Relaxed structures from a DFT study of K on Ga's site in Ga2O3 (C2/m)

They can include metastable forms and reference structures, such as a clean host or a free molecule. Learned potentials proposed many of the starting structures, and made any amorphous part.

A periodic cell (Ga67KO102, charge -2), relaxed in HSE06:
170
Lattice="-3.3664 -4.563 -11.2802 -1.3865 -12.168 5.6401 -10.8923 6.084 -5.6401" pbc="T T T"
Ga -13.509 1.515 -15.244
O -13.112 -4.569 -13.487
O -13.091 -1.52 -13.482
O -13.08 1.518 -13.46
Ga -10.342 -0.048 -12.979
Ga -10.211 -3.057 -12.943
O -9.252 -1.52 -12.681
O -9.242 -4.586 -12.638
Ga -13.459 -6.095 -12.337
Ga -13.453 -3.043 -12.325
Ga -13.469 -0.007 -12.305
O -11.575 -6.083 -11.662
O -5.39 -4.597 -11.631
O -11.567 -3.059 -11.649
O -11.616 -0.056 -11.605
O -13.614 -7.603 -10.937
O -7.463 -6.106 -10.894
O -13.627 -4.565 -10.923
O -7.463 -3.115 -10.899
Ga -11.731 -7.585 -10.264
Ga -11.689 -10.65 -10.219
Ga -5.528 -6.07 -10.249
Ga -11.729 -4.556 -10.243
Ga -5.545 -3.04 -10.224
Ga -11.735 -1.519 -10.228
Ga -11.681 1.52 -10.244
O -9.838 -7.571 -9.988
O -3.607 -6.076 -9.919
O -9.818 -4.564 -9.911
O -9.832 -1.538 -9.901
O -9.761 1.517 -9.912
O -9.758 -10.647 -9.79
Ga -8.795 -9.059 -9.642
Ga -8.819 -6.087 -9.595
Ga -8.818 -3.045 -9.625
Ga -8.791 -0.033 -9.643
O -12.115 -12.208 -9.136
O -12.115 -9.089 -9.138
O -5.779 -7.574 -9.112
O -12.077 -6.069 -9.085
O -5.876 -4.564 -9.072
O -12.08 -3.039 -9.082
O -12.054 0.013 -9.066
O -12.047 3.03 -9.068
O -5.84 -1.549 -9.041
O -8.079 -12.639 -8.057
O -8.078 -8.661 -8.062
O -8.371 -5.978 -7.832
O -8.36 -3.012 -7.848
O -8.373 -0.003 -7.847
Ga -5.431 -10.65 -7.256
Ga -11.725 -9.08 -7.34
Ga -5.477 -7.603 -7.314
Ga -11.595 -6.071 -7.312
Ga -5.449 -4.559 -7.295
Ga -11.608 -3.03 -7.313
Ga -5.431 -1.518 -7.277
Ga -11.593 0.005 -7.296
Ga -11.579 3.042 -7.302
O -10.634 -7.608 -7.05
O -4.456 -12.195 -7.035
O -10.994 -10.648 -7.048
O -4.452 -9.106 -7.033
O -4.464 -6.079 -7.011
O -10.623 -4.543 -7.019
O -4.454 -3.046 -6.978
O -10.613 -1.518 -7.015
O -10.601 1.519 -7.013
O -10.592 4.562 -7.017
K -8.701 -10.649 -6.91
Ga -8.679 -13.735 -6.68
Ga -8.675 -7.562 -6.689
Ga -8.702 -4.519 -6.671
Ga -2.563 -3.04 -6.655
Ga -8.693 -1.507 -6.689
Ga -8.689 1.523 -6.712
O -6.745 -13.772 -5.97
O -12.995 -9.067 -5.962
O -6.746 -7.53 -5.978
O -12.94 -6.068 -6.007
O -6.784 -4.523 -5.998
O -6.791 -1.516 -5.998
O -6.81 1.509 -6.013
O -6.542 -10.652 -5.809
O -2.738 -7.618 -5.27
O -8.842 -6.021 -5.281
O -2.709 -4.555 -5.265
O -8.855 -3.026 -5.277
O -2.734 -1.489 -5.251
O -8.848 -0.011 -5.281
O -8.856 3.023 -5.297
O -8.804 -12.441 -5.173
O -8.803 -8.858 -5.178
Ga -6.961 -12.166 -4.592
Ga -6.966 -9.132 -4.595
Ga -13.113 -7.604 -4.578
Ga -6.942 -6.083 -4.6
Ga -6.952 -3.042 -4.598
Ga -6.963 -0.006 -4.596
Ga -6.977 3.015 -4.617
O -11.207 -7.598 -4.264
O -5.026 -6.053 -4.252
O -11.165 -4.583 -4.293
O -5.04 -3.027 -4.255
O -11.173 -1.52 -4.286
O -5.059 0.011 -4.256
O -11.161 1.512 -4.283
O -5.003 -15.233 -4.248
O -5.028 -12.197 -4.202
O -5.04 -9.104 -4.204
Ga -4.037 -13.703 -3.962
Ga -4.084 -10.647 -3.982
Ga -10.172 -9.106 -4.003
Ga -4.066 -7.589 -3.965
Ga -10.181 -6.101 -3.996
Ga -4.04 -4.541 -3.968
Ga -10.21 -3.052 -3.984
Ga -4.068 -1.499 -3.955
Ga -10.186 -0.007 -3.983
Ga -10.184 3.035 -3.978
O -7.349 -10.649 -3.4
O -7.23 -7.571 -3.41
O -7.284 -4.559 -3.438
O -7.304 -1.529 -3.437
O -7.326 1.5 -3.436
O -3.585 -13.695 -2.18
O -3.601 -10.646 -2.199
O -9.747 -9.12 -2.209
O -3.579 -7.588 -2.2
O -9.73 -6.091 -2.219
O -3.579 -4.563 -2.201
O -9.727 -3.054 -2.217
O -3.601 -1.542 -2.187
O -3.626 1.413 -2.175
Ga -6.838 -10.64 -1.654
Ga -6.831 -4.569 -1.667
Ga -6.852 -1.539 -1.66
Ga -6.812 -7.598 -1.648
O -5.837 -9.126 -1.363
O -11.98 -4.572 -1.38
O -5.843 -3.048 -1.389
O -5.847 -12.157 -1.339
O -5.837 -6.073 -1.32
Ga -10.062 -7.604 -1.053
Ga -10.072 -4.575 -1.055
Ga -3.938 -12.157 -1.034
Ga -3.925 -9.121 -1.048
Ga -3.917 -6.08 -1.035
Ga -3.923 -3.055 -1.034
Ga -3.953 -0.042 -1.003
O -2.046 -9.123 -0.379
O -8.168 -7.595 -0.371
O -8.175 -4.579 -0.38
O -2.027 -3.04 -0.374
O -2.03 -6.079 -0.346
O -4.083 -7.6 0.34
O -10.219 -6.088 0.346
O -4.079 -4.56 0.339
O -4.097 -10.635 0.388
Ga -2.189 -10.663 1.03
Ga -2.207 -7.606 1.066
Ga -2.194 -4.562 1.065
O -6.472 -9.16 1.307
Ga -5.428 -7.671 1.643
Ga -5.442 -10.635 1.696
O -2.545 -12.17 2.211
O -2.423 -9.158 2.172
O -2.527 -6.083 2.23
Ga -2.079 -12.172 3.985
Ga -2.111 -9.139 3.97

A periodic cell (Ga67KO102, charge -2), relaxed in DD-r2SCAN (26.5% exact exchange):
170
Lattice="-3.3153 -4.5262 -11.2031 -1.3831 -12.0698 5.6015 -10.7797 6.0349 -5.6015" pbc="T T T"
Ga -13.351 1.502 -15.141
O -12.96 -4.533 -13.397
O -12.94 -1.509 -13.393
O -12.929 1.504 -13.369
Ga -10.099 -3.035 -12.856
Ga -10.229 -0.052 -12.89
O -9.131 -4.55 -12.555
O -9.14 -1.51 -12.599
Ga -13.313 -6.045 -12.254
Ga -13.307 -3.019 -12.242
Ga -13.324 -0.009 -12.223
O -11.446 -6.034 -11.58
O -11.437 -3.035 -11.568
O -5.318 -4.56 -11.55
O -11.487 -0.058 -11.524
O -13.472 -7.541 -10.867
O -13.486 -4.529 -10.854
O -7.378 -6.058 -10.823
O -7.379 -3.09 -10.829
Ga -11.606 -7.525 -10.195
Ga -5.46 -6.021 -10.181
Ga -11.604 -4.521 -10.176
Ga -5.479 -3.017 -10.154
Ga -11.612 -1.509 -10.16
Ga -11.56 1.507 -10.179
Ga -11.565 -10.564 -10.148
O -9.731 -7.51 -9.915
O -3.558 -6.026 -9.852
O -9.711 -4.529 -9.841
O -9.727 -1.527 -9.833
O -9.662 1.503 -9.839
O -9.652 -10.56 -9.716
Ga -8.691 -8.986 -9.577
Ga -8.716 -3.022 -9.56
Ga -8.692 -0.032 -9.58
Ga -8.714 -6.039 -9.528
O -11.994 -12.11 -9.073
O -11.993 -9.016 -9.074
O -5.712 -7.512 -9.054
O -11.956 -6.021 -9.024
O -5.815 -4.529 -9.011
O -11.96 -3.017 -9.022
O -5.782 -1.537 -8.981
O -11.936 0.011 -9.006
O -11.93 3.005 -9.008
O -7.977 -12.546 -8.005
O -7.975 -8.581 -8.01
O -8.269 -5.927 -7.779
O -8.261 -2.987 -7.795
O -8.274 -0.003 -7.798
Ga -11.608 -9.003 -7.289
Ga -5.425 -7.544 -7.268
Ga -11.477 -6.021 -7.264
Ga -11.49 -3.005 -7.267
Ga -11.464 3.018 -7.255
Ga -5.378 -10.564 -7.212
Ga -5.394 -4.524 -7.247
Ga -5.374 -1.507 -7.229
Ga -11.478 0.006 -7.249
O -4.405 -12.097 -6.993
O -10.888 -10.563 -6.995
O -4.401 -9.034 -6.991
O -10.517 -7.545 -7.007
O -4.413 -6.033 -6.967
O -10.508 -4.505 -6.975
O -10.499 -1.505 -6.973
O -10.488 1.507 -6.97
O -10.48 4.526 -6.975
K -8.609 -10.563 -6.882
O -4.402 -3.023 -6.935
Ga -8.595 1.51 -6.669
Ga -8.586 -13.626 -6.634
Ga -8.581 -7.499 -6.642
Ga -8.607 -4.481 -6.625
Ga -2.529 -3.016 -6.611
Ga -8.599 -1.494 -6.645
O -12.807 -6.021 -5.966
O -6.709 -4.485 -5.953
O -6.716 -1.503 -5.955
O -6.735 1.497 -5.97
O -6.671 -13.663 -5.925
O -12.863 -8.993 -5.919
O -6.671 -7.467 -5.932
O -6.473 -10.566 -5.771
O -8.76 -0.01 -5.251
O -8.768 3 -5.267
O -8.717 -8.79 -5.151
O -2.71 -7.559 -5.24
O -8.753 -5.973 -5.248
O -2.68 -4.52 -5.235
O -8.766 -3 -5.245
O -2.704 -1.477 -5.222
O -8.718 -12.337 -5.148
Ga -6.893 -12.068 -4.565
Ga -6.897 -9.058 -4.567
Ga -6.873 -6.032 -4.568
Ga -6.882 -3.016 -4.567
Ga -6.892 -0.005 -4.567
Ga -6.906 2.992 -4.588
Ga -12.986 -7.544 -4.549
O -11.054 -4.548 -4.264
O -11.063 -1.508 -4.257
O -11.052 1.499 -4.254
O -4.953 -15.112 -4.217
O -4.979 -12.099 -4.172
O -4.992 -9.03 -4.173
O -11.098 -7.538 -4.234
O -4.976 -6.002 -4.219
O -4.989 -3.001 -4.224
O -5.008 0.013 -4.226
Ga -4.039 -10.561 -3.957
Ga -10.069 -9.036 -3.978
Ga -10.075 -6.054 -3.968
Ga -10.104 -3.028 -3.957
Ga -10.079 -0.008 -3.958
Ga -10.079 3.01 -3.953
Ga -3.991 -13.593 -3.938
Ga -4.02 -7.527 -3.94
Ga -3.993 -4.502 -3.941
Ga -4.02 -1.485 -3.929
O -7.283 -10.563 -3.38
O -7.168 -7.509 -3.387
O -7.219 -4.52 -3.414
O -7.238 -1.515 -3.413
O -7.261 1.489 -3.413
O -3.543 -13.586 -2.168
O -3.558 -10.561 -2.188
O -9.646 -9.045 -2.197
O -3.537 -7.527 -2.187
O -9.628 -6.041 -2.204
O -3.537 -4.527 -2.187
O -9.626 -3.029 -2.203
O -3.558 -1.53 -2.174
O -3.579 1.399 -2.162
Ga -6.77 -4.532 -1.656
Ga -6.791 -1.527 -1.65
Ga -6.777 -10.555 -1.645
Ga -6.751 -7.537 -1.638
O -5.779 -9.054 -1.357
O -11.866 -4.533 -1.375
O -5.786 -3.024 -1.381
O -5.79 -12.059 -1.334
O -5.78 -6.025 -1.313
Ga -3.9 -12.06 -1.03
Ga -3.886 -9.049 -1.043
Ga -9.966 -7.542 -1.047
Ga -3.879 -6.032 -1.03
Ga -9.977 -4.537 -1.048
Ga -3.884 -3.03 -1.028
Ga -3.913 -0.043 -0.997
O -2.024 -9.05 -0.377
O -8.089 -7.533 -0.364
O -8.096 -4.542 -0.372
O -2.006 -3.016 -0.371
O -2.009 -6.03 -0.343
O -4.05 -7.54 0.333
O -10.128 -6.038 0.339
O -4.045 -4.523 0.333
O -4.062 -10.549 0.378
Ga -2.171 -10.578 1.019
Ga -2.19 -7.546 1.055
Ga -2.178 -4.526 1.054
O -6.416 -9.085 1.301
Ga -5.375 -7.609 1.63
Ga -5.388 -10.548 1.684
O -2.534 -12.072 2.194
O -2.407 -9.087 2.152
O -2.519 -6.035 2.211
Ga -2.11 -9.063 3.938
Ga -2.073 -12.072 3.955

A periodic cell (Ga67KO102, charge -2), relaxed in r2SCAN:
170
Lattice="-3.3555 -4.5596 -11.2827 -1.3864 -12.1589 5.6413 -10.8701 6.0794 -5.6413" pbc="T T T"
Ga -13.473 1.514 -15.246
O -13.069 -4.566 -13.491
O -13.049 -1.519 -13.487
O -13.037 1.516 -13.463
Ga -10.194 -3.054 -12.95
Ga -10.324 -0.048 -12.984
O -9.227 -1.518 -12.691
O -9.219 -4.582 -12.647
Ga -13.432 -6.09 -12.342
Ga -13.426 -3.041 -12.33
Ga -13.443 -0.008 -12.31
O -11.549 -6.078 -11.66
O -5.374 -4.591 -11.63
O -11.54 -3.057 -11.648
O -11.59 -0.057 -11.603
O -13.59 -7.597 -10.947
O -7.449 -6.102 -10.902
O -13.605 -4.562 -10.933
O -7.45 -3.11 -10.909
Ga -11.709 -7.581 -10.266
Ga -5.514 -6.065 -10.253
Ga -11.666 -10.642 -10.222
Ga -11.707 -4.555 -10.248
Ga -5.534 -3.039 -10.225
Ga -11.715 -1.52 -10.231
Ga -11.662 1.518 -10.248
O -9.819 -7.565 -9.985
O -3.597 -6.069 -9.921
O -9.799 -4.562 -9.91
O -9.815 -1.537 -9.902
O -9.75 1.514 -9.904
O -9.739 -10.639 -9.778
Ga -8.771 -9.051 -9.641
Ga -8.795 -6.083 -9.595
Ga -8.797 -3.043 -9.627
Ga -8.77 -0.032 -9.647
O -12.107 -12.197 -9.138
O -12.106 -9.084 -9.139
O -5.772 -7.566 -9.118
O -12.07 -6.066 -9.088
O -5.88 -4.562 -9.075
O -12.074 -3.04 -9.086
O -12.05 0.011 -9.07
O -12.044 3.027 -9.072
O -5.847 -1.548 -9.046
O -8.039 -12.638 -8.062
O -8.037 -8.646 -8.067
O -8.326 -3.01 -7.851
O -8.338 -0.003 -7.853
O -8.334 -5.972 -7.834
Ga -5.428 -10.642 -7.264
Ga -11.706 -9.073 -7.343
Ga -5.476 -7.599 -7.321
Ga -11.576 -6.068 -7.318
Ga -5.444 -4.557 -7.3
Ga -11.589 -3.028 -7.321
Ga -5.425 -1.517 -7.284
Ga -11.576 0.005 -7.303
Ga -11.562 3.039 -7.309
O -10.608 -7.604 -7.059
O -4.448 -12.187 -7.045
O -10.974 -10.641 -7.038
O -4.444 -9.1 -7.042
O -4.456 -6.077 -7.017
O -10.599 -4.541 -7.028
O -4.445 -3.045 -6.986
O -10.589 -1.517 -7.025
O -10.578 1.517 -7.021
O -10.57 4.558 -7.027
K -8.68 -10.641 -6.935
Ga -8.662 -13.725 -6.683
Ga -8.658 -7.556 -6.692
Ga -8.683 -4.515 -6.674
Ga -2.557 -3.038 -6.658
Ga -8.675 -1.505 -6.695
Ga -8.671 1.521 -6.718
O -6.732 -13.76 -5.966
O -12.969 -9.061 -5.958
O -6.731 -7.527 -5.973
O -12.913 -6.066 -6.005
O -6.769 -4.521 -5.994
O -6.775 -1.515 -5.995
O -6.794 1.508 -6.011
O -6.53 -10.644 -5.81
O -2.738 -7.615 -5.279
O -8.828 -6.02 -5.289
O -2.709 -4.553 -5.273
O -8.841 -3.023 -5.285
O -2.733 -1.488 -5.261
O -8.834 -0.01 -5.292
O -8.843 3.022 -5.306
O -8.793 -12.423 -5.188
O -8.792 -8.861 -5.192
Ga -6.953 -12.158 -4.597
Ga -6.957 -9.125 -4.599
Ga -13.092 -7.599 -4.579
Ga -6.932 -6.076 -4.6
Ga -6.942 -3.038 -4.599
Ga -6.951 -0.005 -4.599
Ga -6.966 3.014 -4.619
O -11.189 -7.595 -4.263
O -11.144 -4.582 -4.293
O -5.034 -3.025 -4.252
O -11.152 -1.519 -4.286
O -5.052 0.012 -4.253
O -11.142 1.51 -4.283
O -4.997 -15.223 -4.245
O -5.024 -12.189 -4.199
O -5.036 -9.097 -4.2
O -5.021 -6.048 -4.247
Ga -4.026 -13.693 -3.963
Ga -4.076 -10.639 -3.984
Ga -10.15 -9.103 -4.005
Ga -4.056 -7.583 -3.965
Ga -10.157 -6.1 -3.995
Ga -4.029 -4.537 -3.966
Ga -10.187 -3.051 -3.983
Ga -4.057 -1.497 -3.955
Ga -10.16 -0.007 -3.984
Ga -10.162 3.033 -3.978
O -7.354 -10.641 -3.406
O -7.237 -7.565 -3.412
O -7.289 -4.554 -3.439
O -7.308 -1.526 -3.439
O -7.331 1.501 -3.438
O -3.564 -13.686 -2.182
O -3.58 -10.638 -2.203
O -9.713 -9.112 -2.212
O -3.558 -7.583 -2.201
O -9.696 -6.086 -2.22
O -3.558 -4.56 -2.201
O -9.694 -3.052 -2.218
O -3.578 -1.541 -2.189
O -3.601 1.411 -2.177
Ga -6.832 -10.632 -1.661
Ga -6.805 -7.592 -1.652
Ga -6.824 -4.565 -1.67
Ga -6.846 -1.537 -1.665
O -5.826 -9.12 -1.369
O -11.96 -4.567 -1.386
O -5.832 -3.045 -1.394
O -5.837 -12.147 -1.345
O -5.827 -6.068 -1.321
Ga -3.918 -9.116 -1.051
Ga -10.045 -7.599 -1.056
Ga -10.056 -4.571 -1.057
Ga -3.932 -12.148 -1.038
Ga -3.911 -6.076 -1.037
Ga -3.916 -3.052 -1.036
Ga -3.946 -0.043 -1.006
O -2.04 -9.117 -0.377
O -8.151 -7.589 -0.365
O -8.158 -4.575 -0.373
O -2.022 -3.038 -0.371
O -2.025 -6.075 -0.342
O -4.081 -7.595 0.335
O -10.205 -6.083 0.339
O -4.076 -4.557 0.334
O -4.094 -10.627 0.379
Ga -2.186 -10.657 1.026
Ga -2.204 -7.601 1.063
Ga -2.192 -4.559 1.063
O -6.464 -9.153 1.313
Ga -5.415 -7.667 1.647
Ga -5.428 -10.627 1.698
O -2.56 -12.16 2.209
O -2.426 -9.154 2.166
O -2.544 -6.079 2.228
Ga -2.084 -12.162 3.98
Ga -2.121 -9.131 3.965
